Relaxed structures: Fm-3m ScS(100) on F-43m ZnS(110)

3 cells of ScS(100) on 2 of ZnS(110), with [011] along [1-10]; the film is strained by +3.2% and −2.7% in the plane and +0.1% along its normal. The learned potential PET-MAD placed the film on the substrate, for up to three pairs of terminations. DFT then relaxed up to 6 Å on each side of the interface, with the rest of the substrate held and the rest of the film rigid, and the same atoms of each slab alone.

The interface (35 S, 15 Sc and 20 Zn atoms), relaxed in r2SCAN+rVV10:
70
Lattice="3.7975 0 0 0 10.7409 0 0 0 44.8" pbc="T T F"
S 3.796 4.121 7.283
S 3.796 9.491 7.283
Zn 1.896 3.067 7.849
Zn 1.896 8.438 7.849
Zn 0.002 5.366 9.224
Zn 0.002 10.737 9.224
S 1.9 1.343 9.325
S 1.9 6.714 9.325
Zn 1.9 2.696 11.231
S 0.001 4.047 11.182
Zn 1.9 8.066 11.231
S 0.001 9.418 11.182
Zn 0 0 13.102
S 1.899 1.343 13.102
Zn 0 5.37 13.102
S 1.899 6.713 13.102
Zn 1.899 2.685 15.001
S 0 4.028 15.001
Zn 1.899 8.056 15.001
S 0 9.398 15.001
Zn 0 0 16.9
S 1.899 1.343 16.9
Zn 0 5.37 16.9
S 1.899 6.713 16.9
Zn 1.899 2.685 18.798
S 0 4.028 18.798
Zn 1.899 8.056 18.798
S 0 9.398 18.798
Zn 0 0.026 20.682
S 1.899 1.371 20.718
Zn 0 5.353 20.704
S 1.899 6.689 20.678
S 3.797 9.352 22.533
Zn 1.898 2.743 22.615
S 3.797 4.069 22.646
Zn 1.898 8.023 22.566
Zn 3.797 0.023 24.316
S 1.898 1.288 24.452
Zn 3.796 5.451 24.563
S 1.898 6.894 24.559
S 3.797 9.9 26.759
S 3.797 2.791 27.02
Sc 1.898 4.576 27.047
Sc 1.898 8.014 26.991
Sc 1.898 1.088 27.055
S 3.797 6.337 27.167
Sc 3.797 9.94 29.535
S 1.898 0.956 29.621
Sc 3.797 2.697 29.603
S 1.898 4.55 29.632
S 1.898 8.165 29.606
Sc 3.797 6.41 29.663
Sc 1.898 0.976 32.219
S 3.797 2.766 32.219
Sc 1.898 4.556 32.219
S 3.797 6.347 32.219
Sc 1.898 8.137 32.219
S 3.797 9.927 32.219
S 1.898 0.972 34.762
Sc 0.002 2.763 34.843
S 1.898 4.552 34.762
Sc 0.002 6.343 34.843
S 1.898 8.133 34.762
Sc 0.002 9.923 34.843
Sc 1.9 0.971 37.223
Sc 1.9 4.551 37.223
Sc 1.9 8.131 37.223
S 0.001 2.761 37.521
S 0.001 6.342 37.521
S 0.001 9.922 37.521

The strained slab of Fm-3m ScS(100) alone (15 S and 15 Sc atoms), relaxed in r2SCAN+rVV10:
30
Lattice="3.7975 0 0 0 10.7409 0 0 0 24" pbc="T T F"
S 0.01 2.446 6.66
S 0.009 6.026 6.66
S 0.01 9.606 6.66
Sc 1.908 0.655 7.004
Sc 1.908 4.235 7.004
Sc 1.908 7.816 7.004
Sc 0.01 2.446 9.355
Sc 0.01 6.027 9.355
Sc 0.01 9.607 9.355
S 1.908 0.656 9.463
S 1.908 4.237 9.463
S 1.908 7.817 9.463
Sc 1.908 0.659 12.004
S 0.009 2.449 12.004
Sc 1.908 4.239 12.004
S 0.009 6.029 12.004
Sc 1.908 7.819 12.004
S 0.009 9.61 12.004
S 1.908 0.655 14.547
S 1.908 4.235 14.547
S 1.908 7.815 14.547
Sc 0.012 2.446 14.628
Sc 0.012 6.026 14.628
Sc 0.012 9.606 14.628
Sc 1.91 0.653 17.008
Sc 1.91 4.234 17.008
Sc 1.91 7.814 17.008
S 0.011 2.444 17.306
S 0.011 6.024 17.306
S 0.011 9.605 17.306
